Relaxed point defects in VCa4O5 (I4/m)

Each is one defect in a periodic cell, named by the atoms that it adds and removes. Nearby atoms may have rearranged, and its site needn't be the most stable one. Unless it was free, the lattice is the bulk crystal's, which may come from another functional.

One V vacancy (Ca48O60V11, net moment 1 μB), relaxed in r2SCAN+U:
119
Lattice="7.4154 -7.4154 0 7.4154 7.4154 0 -22.2463 0 14.1064" pbc="T T T"
O 6.669 -5.02 0.005
O 3.708 -3.708 0.013
O 8.037 -1.961 0.002
O 12.436 -0.747 0.004
O 5.455 -0.622 0.002
O 9.376 0.622 0.002
O 2.395 0.747 0.004
O 6.794 1.961 0.002
O 3.708 3.708 0.013
O 8.162 5.02 0.005
O 4.412 -5.854 2.347
V 3.708 -3.708 2.342
Ca 0.727 -2.177 2.296
Ca 8.146 -2.21 2.347
O 3.004 -1.562 2.347
Ca -2.177 -0.727 2.296
Ca 5.206 -0.731 2.347
O 7.415 0 2.322
Ca 2.177 0.727 2.296
Ca 9.625 0.731 2.347
Ca -0.727 2.177 2.296
Ca 6.685 2.21 2.347
O 1.562 3.003 2.347
V 3.708 3.708 2.342
O 5.854 4.412 2.347
O 1.572 -4.415 2.383
O 5.844 -3.001 2.383
O 4.415 1.572 2.383
O 3.001 5.844 2.383
O 0 0 2.696
O -0.699 -5.26 4.695
Ca 1.512 -4.464 4.702
O -3.708 -3.708 4.705
Ca -1.51 -2.965 4.697
O 0.655 -2.001 4.726
Ca -4.463 -1.512 4.702
Ca 2.965 -1.51 4.697
O -2.001 -0.655 4.726
O 5.26 -0.699 4.696
V -7.415 0 4.71
V 0 0 4.717
O -5.26 0.699 4.696
O 2.001 0.655 4.726
Ca -2.965 1.51 4.697
Ca 4.463 1.512 4.702
O -0.655 2.001 4.726
Ca 1.51 2.965 4.697
O -3.708 3.708 4.705
Ca -1.512 4.464 4.702
O 0.699 5.26 4.695
O -3.015 -5.851 7.042
O -5.847 -4.412 7.042
O -1.568 -3.003 7.042
O -4.4 -1.564 7.042
O -7.415 0 6.972
O -3.003 1.568 7.042
O -5.851 3.015 7.042
O -1.564 4.4 7.042
O -4.412 5.847 7.042
V -3.708 -3.708 7.057
Ca -6.669 -2.204 7.057
Ca 0.743 -2.2 7.082
Ca -9.619 -0.746 7.057
Ca -2.2 -0.743 7.082
O 0 0 7.083
Ca -5.212 0.746 7.057
Ca 2.2 0.743 7.082
Ca -8.161 2.204 7.057
Ca -0.743 2.2 7.082
V -3.708 3.708 7.057
O -8.111 -5.281 9.41
Ca -5.904 -4.443 9.413
O -3.708 -3.708 9.389
Ca -8.92 -2.95 9.414
O -6.709 -2.168 9.382
Ca -11.859 -1.511 9.413
Ca -4.466 -1.505 9.414
O -9.583 -0.707 9.382
O -2.134 -0.695 9.411
V -14.831 0 9.404
V -7.415 0 9.357
O -12.697 0.695 9.411
O -5.247 0.707 9.382
Ca -10.365 1.505 9.414
Ca -2.972 1.511 9.413
O -8.122 2.168 9.382
Ca -5.911 2.95 9.414
O -3.708 3.708 9.389
Ca -8.927 4.443 9.413
O -6.72 5.281 9.41
O -7.415 0 11.442
O -10.406 -5.836 11.741
Ca -14.103 -2.213 11.75
O -11.841 -1.58 11.741
Ca -17.044 -0.728 11.75
Ca -12.618 0.728 11.75
Ca -15.559 2.213 11.75
O -13.251 2.99 11.741
O -8.995 4.425 11.741
O -13.264 -4.408 11.765
V -11.123 -3.708 11.76
O -8.982 -3.008 11.765
Ca -6.691 -2.172 11.784
Ca -9.587 -0.724 11.784
O -14.831 0 11.818
Ca -5.243 0.724 11.784
O -10.423 1.566 11.765
Ca -8.14 2.172 11.784
V -11.123 3.708 11.76
O -11.823 5.849 11.765
Ca -13.327 -4.552 14.099
Ca -16.371 -2.933 14.1
Ca -19.383 -1.504 14.099
Ca -11.898 -1.54 14.101
V -14.831 0 14.095
Ca -17.764 1.54 14.101
Ca -10.278 1.504 14.099
Ca -13.291 2.933 14.1
Ca -16.335 4.552 14.099
